Relaxed structures from a DFT study of an O vacancy near the interface of amorphous Al2O3 on amorphous InGaZnO4

They can include metastable forms and reference structures, such as a clean host or a free molecule. Learned potentials proposed many of the starting structures, and made any amorphous part.

A reaction's end (Al52Ga20H2In20O157Zn20, charge +2), relaxed in r2SCAN:
271
Lattice="11 0 0 0 11 0 0 0 25.6374" pbc="T T T"
O 7.652 9.596 0.202
O 0.318 9.988 0.18
Ga 8.357 3.844 0.361
In 2.611 4.049 0.489
O 5.76 7.387 0.558
Zn 3.582 0.635 0.701
Zn 6.996 0.324 0.76
In 3.677 7.681 0.981
O 1.536 7.799 1.022
Ga 5.728 5.446 1.085
O 9.006 5.41 1.136
In 9.465 9.156 1.077
O 5.821 3.33 1.246
O 3.882 5.547 1.183
In 0.027 6.228 1.215
O 3.11 2.304 1.638
O 9.131 2.717 1.627
O 3.392 9.893 1.571
O 0.437 1.016 1.748
Zn 0.032 2.956 1.668
Zn 1.51 9.738 1.82
O 1.001 4.529 2.162
O 5.846 0.352 2.378
O 9.695 7.616 2.544
O 8.812 10.673 2.456
Ga 5.829 2.184 2.618
O 6.406 5.662 2.852
Zn 8.485 5.898 2.996
O 4.352 7.773 3.04
Ga 10.392 0.355 3.099
Ga 2.865 2.088 3.436
Zn 8.889 2.929 3.529
O 0.435 9.776 3.47
In 4.305 9.936 3.489
O 1.07 6.767 3.619
O 7.201 2.138 3.844
O 4.611 2.732 3.919
Zn 5.026 4.752 3.99
Ga 1.371 4.925 3.971
Ga 10.773 8.04 3.992
O 2.913 0.403 4.111
Zn 2.905 7.171 4.177
In 7.407 10.974 4.161
O 1.636 3.055 4.349
O 9.387 4.604 4.272
In 6.051 7.393 4.313
O 10.128 1.507 4.498
O 3.23 5.244 4.546
O 6.044 9.452 4.491
O 7.955 6.934 4.99
Zn 1.637 10.239 5.03
O 2.97 8.858 5.1
Ga 5.722 2.463 5.533
O 6.188 4.271 5.528
O 8.805 10.084 5.472
Zn 0.133 3.003 5.661
O 10.685 8.153 5.787
O 0.877 4.96 5.879
O 6.605 0.937 5.962
In 8.285 5.022 5.968
O 5.079 6.856 6.128
In 2.806 4.095 6.389
In 9.794 0.572 6.492
O 4.14 2.362 6.598
In 8.685 8.27 6.61
O 0.85 10.769 6.729
Zn 0.288 6.551 6.754
In 3.857 8.301 6.923
O 9.734 2.649 7.029
Zn 2.719 0.963 7.116
O 1.497 2.566 7.165
O 4.131 10.416 7.301
Zn 5.655 5.418 7.376
O 9.406 6.319 7.394
O 1.747 7.685 7.614
In 6.341 10.829 7.669
O 7.424 4.432 7.786
O 7.043 8.829 7.815
Ga 0.814 9.298 7.879
O 8.436 0.411 8.129
O 4.004 4.535 8.053
In 8.072 2.543 8.489
O 6.064 1.869 8.646
Ga 4.405 2.719 8.552
O 10.116 9.029 8.605
In 0.242 3.041 8.797
Zn 8.524 5.506 9.02
O 4.174 8.324 9.036
O 3.296 1.185 9.133
Ga 3.853 10.229 9.198
O 5.931 6.107 9.278
O 1.942 9.762 9.346
O 10.921 1.113 9.55
O 9.419 3.791 9.63
Zn 2.252 7.605 9.587
In 6.279 8.144 9.656
O 5.653 10.391 9.836
O 1.696 3.854 10.018
In 9.339 10.892 9.976
Zn 1.608 0.495 10.134
Ga 9.995 7.859 10.105
O 8.322 7.039 10.226
Ga 4.675 5.259 10.305
O 4.549 3.391 10.377
O 0.504 6.906 10.412
Zn 6.09 1.275 10.565
O 8.045 1.466 10.581
O 3.188 6.378 10.763
Ga 2.889 2.93 11.161
O 9.782 9.326 11.282
In 9.19 2.831 11.649
In 1.274 5.311 11.62
O 2.166 1.343 11.734
Zn 7.505 6.189 11.922
O 5.864 8.437 11.926
O 3.349 9.295 11.873
O 5.417 5.88 12.012
Ga 4.198 7.46 11.99
O 10.899 3.773 12.206
O 5.194 1.198 12.251
Zn 4.987 10.293 12.329
O 8.072 4.443 12.395
O 2.847 4.145 12.515
O 10.121 1.109 12.752
Ga 9.78 8.801 13.045
Ga 0.945 1.21 13.082
O 8.276 7.641 13.181
Ga 2.244 9.037 13.343
Zn 4.351 4.826 13.383
O 3.214 7.274 13.529
O 0.52 8.133 13.462
Ga 5.885 2 13.715
Ga 6.667 8.356 13.715
O 7.739 2.123 13.844
O 0.824 5.436 13.851
O 1.439 10.657 13.94
Al 0.001 3.915 13.957
O 6.238 10.113 14.019
O 5.846 3.805 14.071
Al 7.747 3.984 14.063
O 0.942 2.491 14.38
O 9.447 9.841 14.501
In 9.284 0.969 14.736
Al 0.674 6.881 14.74
O 9.457 3.795 14.861
O 7.445 5.484 15.052
O 5.683 7.526 15.167
O 3.025 9.135 15.165
O 4.077 5.588 15.336
Al 3.653 7.416 15.315
O 5.287 1.361 15.396
O 10.184 7.117 15.632
Al 6.183 10.85 15.61
Al 1.83 10.334 15.679
Al 5.789 5.513 15.79
O 3.017 3.253 15.877
O 1.97 6.709 15.924
Al 9.745 8.877 15.95
Al 1.329 2.396 16.146
Al 2.451 4.914 16.081
Al 8.62 6.361 16.067
O 7.825 0.16 16.203
O 8.141 8.131 16.3
O 2.166 0.874 16.365
O 0.643 4.123 16.45
O 0.327 9.595 16.421
O 10.446 1.741 16.451
Al 4.535 2.615 16.47
Al 9.784 3.449 16.698
O 5.511 9.694 16.749
O 5.684 3.97 16.814
Al 6.456 8.121 16.85
O 8.854 5.004 17.233
O 8.029 2.671 17.26
O 6.569 6.314 17.339
O 3.967 7.593 17.273
Al 7.942 1.005 17.734
Al 7.217 4.168 17.655
Al 4.117 9.271 17.706
O 2.613 10.038 17.756
O 2.569 5.071 17.86
O 4.23 1.766 17.99
Al 2.582 6.792 18.109
Al 0.838 9.495 18.135
Al 2.557 0.905 18.225
O 1.462 2.398 18.177
Al 1.095 4.194 18.479
O 1.256 7.843 18.535
O 10.192 3.336 18.581
O 6.806 8.466 18.635
O 6.509 0.499 18.681
O 10.11 8.987 18.72
O 9.256 0.565 18.845
Al 10.819 1.655 18.806
O 0.069 5.616 18.871
O 0.823 0.081 18.965
Al 7.178 6.723 19.055
Al 9.416 4.916 19.224
Al 10.606 7.3 19.223
O 8.89 6.694 19.257
O 7.331 4.675 19.355
O 4.619 9.281 19.473
Al 5.029 1.407 19.556
Al 6.371 9.962 19.605
O 3.311 6.661 19.804
Al 9.303 10.052 19.847
O 3.32 0.699 19.99
H 7.776 1.148 20.322
O 1.791 4.192 20.317
O 5.941 6.491 20.335
Al 4.63 7.646 20.32
O 5.874 2.764 20.485
O 0.363 1.805 20.589
Al 0.911 0.076 20.819
H 8.278 1.475 20.779
Al 6.086 4.653 20.792
O 7.746 9.65 20.757
O 5.611 0.165 20.939
O 9.7 4.676 20.98
Al 2.859 5.428 20.976
O 10.869 7.382 20.985
O 2.013 9.57 20.956
Al 3.776 10.263 21.062
O 10.299 10.347 21.231
Al 1.253 2.98 21.482
O 4.323 4.589 21.624
Al 1.284 8.13 21.745
Al 6.697 1.761 21.771
Al 0.013 5.704 21.785
O 4.249 8.554 21.759
O 1.819 6.399 22.047
O 7.093 4.94 22.314
O 8.229 2.589 22.356
O 2.652 2.419 22.491
Al 8.807 4.335 22.48
Al 7.538 9.731 22.545
O 1.012 0.323 22.617
O 0.505 4.051 22.652
O 3.866 10.91 22.846
Al 4.114 3.323 22.884
O 7.225 0.402 23.025
Al 10.538 10.288 23.032
O 5.504 2.189 23.081
O 9.796 5.948 23.109
O 9.034 9.15 23.23
Al 2.464 0.839 23.342
O 0.602 8.76 23.292
Al 4.338 8.174 23.456
Al 5.435 0.27 23.623
O 5.051 6.633 23.577
Al 6.539 5.839 23.744
O 5.939 9.318 23.713
Al 9.374 7.472 23.844
Al 8.659 1.815 23.913
O 9.988 0.655 24.23
O 7.657 7.162 24.196
O 9.338 3.645 24.274
Al 0.122 4.032 24.356
O 4.111 3.528 24.639
O 3.003 8.387 24.588
O 2.169 0.641 25.012
Al 1.142 8.482 24.996
Al 5.72 2.758 25.147
O 6.669 4.689 25.123
Al 6.709 8.341 25.113
O 7.486 2.093 25.233
O 1.039 5.256 25.204
O 5.252 0.875 25.283
O 10.318 7.691 25.319
O 0.62 2.675 25.362
Al 0.464 0.85 25.532

A reaction's end (Al52Ga20H2In20O157Zn20, charge +2), relaxed in HSE06:
271
Lattice="11 0 0 0 11 0 0 0 25.6374" pbc="T T T"
O 0.242 9.919 0.19
Ga 8.319 3.764 0.296
O 7.573 9.497 0.266
In 2.546 3.988 0.479
O 5.605 7.256 0.525
Zn 6.87 0.246 0.705
Zn 3.502 0.594 0.688
In 3.544 7.587 1.038
O 1.412 7.728 1.031
Ga 5.642 5.358 1.075
O 8.923 5.357 1.053
In 10.935 6.147 1.148
In 9.413 9.096 1.082
O 5.791 3.299 1.23
O 3.794 5.462 1.213
O 3.031 2.263 1.636
O 9.092 2.699 1.609
Zn 0.001 2.89 1.625
O 3.325 9.843 1.575
O 0.374 0.95 1.714
Zn 1.445 9.698 1.8
O 0.911 4.499 2.16
O 5.781 0.326 2.346
O 9.666 7.534 2.513
O 8.788 10.588 2.483
Ga 5.798 2.144 2.599
O 6.345 5.64 2.831
Zn 8.417 5.821 2.928
O 4.29 7.737 3.044
Ga 10.356 0.304 3.091
Ga 2.835 2.054 3.441
Zn 8.859 2.877 3.518
O 0.399 9.729 3.468
In 4.245 9.906 3.474
O 1.075 6.734 3.658
O 7.166 2.079 3.82
O 4.586 2.692 3.901
Ga 10.752 7.979 3.95
Zn 4.997 4.708 3.991
Ga 1.348 4.894 3.96
O 2.872 0.372 4.116
In 7.369 10.937 4.148
O 9.296 4.58 4.242
Zn 2.889 7.133 4.247
O 1.607 3.032 4.338
In 5.999 7.373 4.291
O 6.005 9.425 4.416
O 10.109 1.469 4.482
O 3.207 5.199 4.561
O 7.882 6.926 4.986
Zn 1.589 10.191 5.035
O 2.958 8.846 5.116
Ga 5.701 2.437 5.521
O 6.172 4.239 5.515
O 8.743 10.085 5.491
Zn 0.141 2.976 5.68
O 10.623 8.129 5.737
O 0.862 4.943 5.884
In 8.247 5.033 5.941
O 6.577 0.912 5.952
O 5.043 6.863 6.116
In 2.79 4.087 6.4
In 9.769 0.551 6.476
In 8.639 8.245 6.548
O 4.139 2.365 6.597
Zn 0.274 6.567 6.729
O 0.811 10.75 6.735
In 3.854 8.321 6.927
O 9.754 2.606 7.04
Zn 2.749 0.968 7.114
O 1.505 2.56 7.184
O 4.151 10.418 7.293
Zn 5.643 5.42 7.368
O 9.379 6.335 7.356
O 1.722 7.721 7.622
In 6.373 10.838 7.673
O 7.437 4.437 7.764
O 7.067 8.838 7.811
Ga 0.819 9.334 7.942
O 4.007 4.529 8.028
O 8.449 0.43 8.142
In 8.093 2.56 8.485
Ga 4.426 2.735 8.558
O 6.091 1.898 8.658
O 10.147 9.086 8.712
In 0.251 3.028 8.811
Zn 8.547 5.528 8.993
O 4.198 8.342 9.018
O 3.336 1.194 9.122
Ga 3.887 10.243 9.183
O 5.948 6.127 9.268
O 1.985 9.797 9.363
O 10.953 1.14 9.637
O 9.43 3.796 9.621
Zn 2.272 7.62 9.582
In 6.296 8.154 9.634
O 5.69 10.395 9.801
O 1.692 3.918 9.991
In 9.378 10.895 9.97
Zn 1.67 0.534 10.156
O 8.35 7.043 10.246
Ga 9.999 7.912 10.2
Ga 4.713 5.298 10.328
O 4.541 3.44 10.377
O 0.516 6.953 10.433
Zn 6.142 1.255 10.559
O 8.096 1.464 10.597
O 3.237 6.426 10.76
Ga 2.879 3.029 11.161
O 9.744 9.373 11.369
In 1.246 5.349 11.59
O 2.205 1.433 11.735
In 9.22 2.824 11.658
Zn 7.567 6.207 11.948
O 5.905 8.469 11.931
O 3.398 9.335 11.873
O 5.462 5.914 12.019
Ga 4.237 7.499 11.988
O 10.984 3.671 12.165
O 5.287 1.206 12.264
O 8.154 4.458 12.427
Zn 5.017 10.319 12.376
O 2.842 4.251 12.511
O 10.148 1.147 12.862
Ga 0.976 1.317 13.077
O 8.322 7.685 13.238
Ga 9.803 8.893 13.159
Ga 2.289 9.08 13.332
Zn 4.375 4.87 13.395
O 3.266 7.327 13.526
O 0.562 8.239 13.467
Ga 5.949 2.014 13.73
O 0.612 5.559 13.687
Ga 6.701 8.39 13.708
O 7.79 2.153 13.91
Al 0.028 3.947 13.901
O 1.53 10.751 13.884
O 5.879 3.826 14.056
Al 7.796 3.999 14.085
O 6.27 10.13 14.068
O 1.051 2.6 14.383
Al 0.682 6.936 14.683
O 9.522 9.859 14.682
In 9.314 0.978 14.816
O 9.53 3.845 14.868
O 7.49 5.507 15.065
O 3.086 9.201 15.149
O 5.723 7.543 15.151
Al 3.642 7.464 15.327
O 5.329 1.38 15.406
O 4.13 5.645 15.367
Al 1.913 10.436 15.586
O 10.264 7.186 15.685
Al 6.208 10.859 15.66
Al 5.832 5.558 15.785
O 1.996 6.709 15.79
O 3.092 3.342 15.936
Al 8.71 6.399 16.009
Al 1.427 2.458 16.139
Al 2.527 5.009 16.168
Al 9.848 8.909 16.186
O 7.836 0.204 16.255
O 2.314 0.931 16.343
O 8.172 8.117 16.338
O 10.572 1.803 16.448
Al 4.625 2.685 16.44
O 0.522 9.643 16.393
O 0.752 4.181 16.497
Al 9.877 3.504 16.678
O 5.772 4.01 16.772
Al 6.46 8.096 16.774
O 5.562 9.673 16.8
O 8.107 2.717 17.181
O 8.911 5.064 17.202
O 3.949 7.681 17.317
O 6.515 6.356 17.363
Al 7.305 4.192 17.586
Al 7.884 1.094 17.765
O 2.625 5.199 17.939
Al 4.207 9.319 17.856
O 2.73 10.181 17.913
O 4.37 1.901 17.994
Al 1.036 9.526 18.076
Al 2.79 1.038 18.173
O 1.552 2.381 18.19
O 10.032 8.959 18.342
Al 2.763 6.871 18.384
O 10.302 3.422 18.54
Al 1.141 4.265 18.483
H 7.953 8.586 18.525
O 1.34 7.9 18.606
O 6.499 0.469 18.674
Al 10.878 1.734 18.734
O 6.994 8.469 18.652
O 9.26 0.858 18.803
O 0.097 5.681 18.856
O 0.516 10.94 19.018
Al 7.186 6.558 19.068
Al 9.462 4.954 19.195
O 8.9 6.732 19.24
Al 10.627 7.345 19.177
O 7.413 4.662 19.291
Al 5.163 1.42 19.547
Al 9.66 10.305 19.507
O 4.737 9.292 19.593
O 3.472 0.714 19.942
Al 6.5 9.992 19.869
O 3.507 6.782 20.001
H 8.146 10.016 20.051
O 1.836 4.259 20.313
O 5.977 6.364 20.325
O 0.447 1.83 20.522
O 5.96 2.8 20.465
Al 4.965 7.761 20.733
Al 6.096 4.601 20.799
Al 0.803 0.104 20.856
O 9.702 4.678 20.941
O 10.9 7.437 20.934
O 1.92 9.665 20.896
O 5.832 0.339 20.971
Al 2.918 5.486 21.035
Al 3.654 10.23 21.028
O 10.212 10.329 21.171
O 6.515 8.801 21.309
Al 1.269 3.03 21.443
O 4.325 4.535 21.647
Al 1.339 8.152 21.731
Al 6.68 1.732 21.771
Al 10.984 5.744 21.767
O 3.883 8.566 21.895
O 1.772 6.392 22.06
O 8.26 2.414 22.243
O 7.106 4.842 22.316
Al 8.817 4.232 22.427
O 2.604 2.414 22.489
O 0.898 0.335 22.626
O 0.451 4.039 22.613
Al 7.249 9.471 22.736
O 3.83 10.983 22.761
Al 4.083 3.282 22.885
Al 10.415 10.217 22.97
O 7.154 0.251 23.117
O 5.508 2.192 23.093
O 9.737 5.937 23.066
O 8.923 9.078 23.151
Al 2.382 0.824 23.313
O 0.571 8.765 23.265
O 5.035 6.641 23.363
Al 4.222 8.143 23.545
Al 5.362 0.277 23.629
Al 6.486 5.802 23.689
Al 9.276 7.434 23.809
Al 8.565 1.661 23.853
O 5.714 9.284 23.946
O 9.899 0.541 24.225
O 9.282 3.572 24.191
O 7.548 7.165 24.191
Al 0.068 3.94 24.308
O 4.047 3.491 24.634
O 2.895 8.27 24.667
O 2.107 0.556 24.979
Al 1.04 8.426 24.988
Al 5.68 2.754 25.118
O 6.568 4.649 25.072
O 7.442 2.061 25.195
O 0.97 5.149 25.191
Al 6.591 8.264 25.209
O 5.174 0.887 25.281
O 0.545 2.581 25.31
O 10.238 7.65 25.27
Al 0.389 0.763 25.491

A reaction's end (Al52Ga20H2In20O157Zn20, charge +2), relaxed in HSE06:
271
Lattice="11 0 0 0 11 0 0 0 25.6374" pbc="T T T"
O 7.569 9.508 0.241
O 0.226 9.927 0.193
Ga 8.307 3.781 0.295
In 2.539 3.996 0.481
O 5.605 7.27 0.547
Zn 6.852 0.25 0.696
Zn 3.482 0.598 0.683
In 3.532 7.596 1.035
O 1.399 7.735 1.024
Ga 5.633 5.368 1.083
O 8.918 5.371 1.054
In 10.928 6.153 1.144
In 9.399 9.1 1.083
O 5.77 3.304 1.234
O 3.785 5.473 1.204
O 3.014 2.266 1.632
O 9.078 2.711 1.604
Zn 10.988 2.897 1.624
O 3.314 9.845 1.567
O 0.357 0.957 1.714
Zn 1.434 9.7 1.801
O 0.906 4.503 2.156
O 5.768 0.327 2.335
O 9.661 7.54 2.512
O 8.78 10.589 2.483
Ga 5.79 2.143 2.598
O 6.337 5.64 2.836
Zn 8.413 5.827 2.935
O 4.28 7.74 3.042
Ga 10.348 0.304 3.096
Ga 2.825 2.055 3.439
Zn 8.851 2.877 3.518
O 0.394 9.732 3.469
In 4.24 9.906 3.468
O 1.071 6.736 3.652
O 7.161 2.074 3.814
O 4.578 2.689 3.901
Ga 10.749 7.98 3.949
Zn 4.994 4.706 3.999
Ga 1.341 4.895 3.959
O 2.863 0.369 4.104
O 9.292 4.579 4.241
Zn 2.884 7.133 4.249
In 7.366 10.937 4.151
O 1.595 3.032 4.335
In 5.993 7.373 4.29
O 6.002 9.425 4.405
O 10.099 1.47 4.484
O 3.201 5.197 4.559
O 7.878 6.922 4.981
Zn 1.588 10.191 5.038
O 2.955 8.845 5.118
Ga 5.691 2.432 5.524
O 6.17 4.232 5.517
O 8.743 10.085 5.492
Zn 0.136 2.979 5.686
O 10.621 8.127 5.736
O 6.569 0.907 5.949
O 0.858 4.946 5.882
In 8.246 5.03 5.944
O 5.037 6.859 6.112
In 2.785 4.087 6.401
In 9.768 0.55 6.483
In 8.637 8.242 6.547
O 4.13 2.361 6.597
Zn 0.272 6.568 6.734
O 0.812 10.75 6.739
In 3.853 8.318 6.929
O 9.748 2.607 7.042
Zn 2.741 0.967 7.125
O 1.5 2.566 7.191
O 4.15 10.414 7.296
Zn 5.643 5.42 7.37
O 9.375 6.334 7.357
O 1.721 7.72 7.627
In 6.372 10.834 7.672
O 7.437 4.437 7.766
O 7.064 8.833 7.805
O 4.006 4.527 8.024
Ga 0.821 9.334 7.95
O 8.448 0.427 8.146
In 8.094 2.561 8.491
Ga 4.424 2.734 8.558
O 6.09 1.896 8.652
O 10.15 9.085 8.718
In 0.25 3.034 8.824
Zn 8.541 5.532 9
O 4.201 8.335 9.018
O 3.34 1.191 9.121
Ga 3.889 10.235 9.187
O 5.954 6.126 9.265
O 1.988 9.796 9.367
O 10.959 1.135 9.625
O 9.428 3.8 9.629
Zn 2.276 7.612 9.589
In 6.304 8.152 9.637
O 5.696 10.386 9.798
O 1.689 3.925 10.003
In 9.382 10.899 9.977
Zn 1.676 0.536 10.157
O 8.353 7.051 10.25
Ga 10.005 7.915 10.21
Ga 4.723 5.299 10.333
O 4.542 3.443 10.375
O 0.519 6.95 10.447
Zn 6.144 1.248 10.549
O 8.097 1.47 10.595
O 3.244 6.421 10.764
Ga 2.885 3.04 11.169
O 9.756 9.38 11.375
In 1.242 5.345 11.61
O 2.202 1.446 11.731
In 9.207 2.829 11.677
O 5.92 8.463 11.947
O 3.406 9.326 11.856
O 5.473 5.912 12.018
Zn 7.577 6.231 11.968
Ga 4.253 7.496 11.986
O 5.276 1.199 12.242
O 10.984 3.657 12.184
O 8.178 4.485 12.442
Zn 5.028 10.308 12.369
O 2.847 4.254 12.526
O 10.147 1.136 12.858
Ga 0.972 1.318 13.069
O 8.329 7.709 13.249
Ga 9.812 8.91 13.17
Ga 2.299 9.07 13.319
Zn 4.386 4.88 13.407
O 3.284 7.327 13.524
O 0.569 8.234 13.471
Ga 5.949 2.019 13.695
O 0.605 5.547 13.708
Ga 6.71 8.398 13.749
O 7.792 2.156 13.867
Al 0.013 3.937 13.922
O 1.559 10.753 13.854
O 5.888 3.821 14.032
Al 7.784 4.01 14.089
O 6.274 10.147 14.054
O 1.018 2.575 14.405
Al 0.678 6.935 14.693
O 9.544 9.883 14.693
In 9.307 0.998 14.811
O 9.515 3.79 14.888
O 7.502 5.527 15.064
O 3.125 9.216 15.128
O 5.749 7.575 15.212
Al 3.667 7.479 15.325
O 5.325 1.41 15.378
O 4.152 5.663 15.365
Al 1.956 10.455 15.55
Al 6.19 10.887 15.636
O 10.261 7.181 15.695
Al 5.856 5.647 15.814
O 2.01 6.72 15.786
O 3.102 3.356 15.923
Al 1.442 2.473 16.147
Al 8.682 6.439 16.055
O 7.812 0.257 16.235
Al 2.542 5.022 16.155
Al 9.882 8.911 16.186
O 2.33 0.949 16.323
O 8.196 8.173 16.346
O 0.579 9.636 16.338
Al 4.652 2.722 16.42
O 10.565 1.795 16.532
O 0.751 4.184 16.493
Al 9.865 3.516 16.701
O 5.775 4.062 16.77
O 5.545 9.733 16.792
Al 6.525 8.184 16.897
O 8.928 5.073 17.212
O 8.08 2.741 17.257
O 3.964 7.673 17.312
O 6.613 6.369 17.369
Al 7.295 4.256 17.616
Al 7.874 1.095 17.766
Al 4.21 9.312 17.835
O 2.636 5.186 17.929
O 2.753 10.199 17.876
O 4.416 1.895 17.97
Al 1.097 9.498 18.014
Al 2.816 1.051 18.147
O 1.572 2.391 18.174
O 10.159 8.937 18.253
Al 2.794 6.851 18.373
Al 1.144 4.263 18.476
O 10.301 3.426 18.554
O 1.398 7.893 18.61
O 6.54 0.426 18.729
Al 10.872 1.734 18.659
O 6.778 8.489 18.702
O 9.239 0.769 18.806
O 0.105 5.676 18.848
O 0.557 10.929 18.978
Al 7.202 6.722 19.092
Al 10.671 7.337 19.149
Al 9.444 4.981 19.194
O 8.93 6.778 19.24
O 7.431 4.71 19.322
Al 9.859 10.269 19.392
Al 5.158 1.439 19.554
H 8.379 9.043 19.607
O 4.594 9.324 19.626
Al 6.33 9.935 19.797
O 3.45 0.751 19.931
O 3.523 6.754 19.991
O 1.834 4.26 20.308
H 8.552 9.309 20.31
O 6.007 6.397 20.37
O 0.441 1.834 20.477
O 5.974 2.809 20.454
Al 4.928 7.755 20.693
Al 0.81 0.132 20.842
Al 6.138 4.625 20.782
O 9.703 4.696 20.938
O 10.915 7.46 20.913
O 1.905 9.685 20.91
O 5.788 0.34 20.967
Al 2.919 5.475 21.037
Al 3.632 10.254 21.029
O 10.187 10.352 21.114
O 6.553 8.886 21.277
Al 1.248 3.031 21.424
O 4.33 4.54 21.645
Al 1.343 8.161 21.733
Al 6.668 1.734 21.765
Al 10.981 5.757 21.757
O 3.886 8.559 21.895
O 1.772 6.397 22.052
O 8.253 2.417 22.236
O 7.112 4.845 22.327
Al 8.82 4.239 22.42
O 2.585 2.424 22.482
O 0.865 0.363 22.607
O 0.434 4.037 22.604
Al 7.218 9.493 22.765
O 3.798 10.989 22.761
Al 4.071 3.291 22.878
Al 10.397 10.234 22.944
O 7.13 0.269 23.113
O 5.487 2.194 23.08
O 9.741 5.958 23.057
O 8.91 9.093 23.114
Al 2.353 0.839 23.31
O 0.554 8.786 23.254
O 5.022 6.634 23.413
Al 4.209 8.136 23.547
Al 5.333 0.305 23.616
Al 6.484 5.803 23.694
Al 9.269 7.452 23.797
Al 8.554 1.681 23.853
O 5.7 9.286 23.94
O 9.879 0.545 24.212
O 9.271 3.583 24.186
O 7.541 7.181 24.178
Al 0.06 3.942 24.303
O 4.037 3.497 24.63
O 2.876 8.28 24.66
O 2.083 0.557 24.972
Al 1.023 8.44 24.984
Al 5.665 2.761 25.125
O 6.568 4.659 25.085
O 7.426 2.072 25.191
O 0.962 5.151 25.185
Al 6.578 8.266 25.209
O 5.154 0.897 25.274
O 0.524 2.582 25.306
O 10.226 7.665 25.261
Al 0.368 0.767 25.494
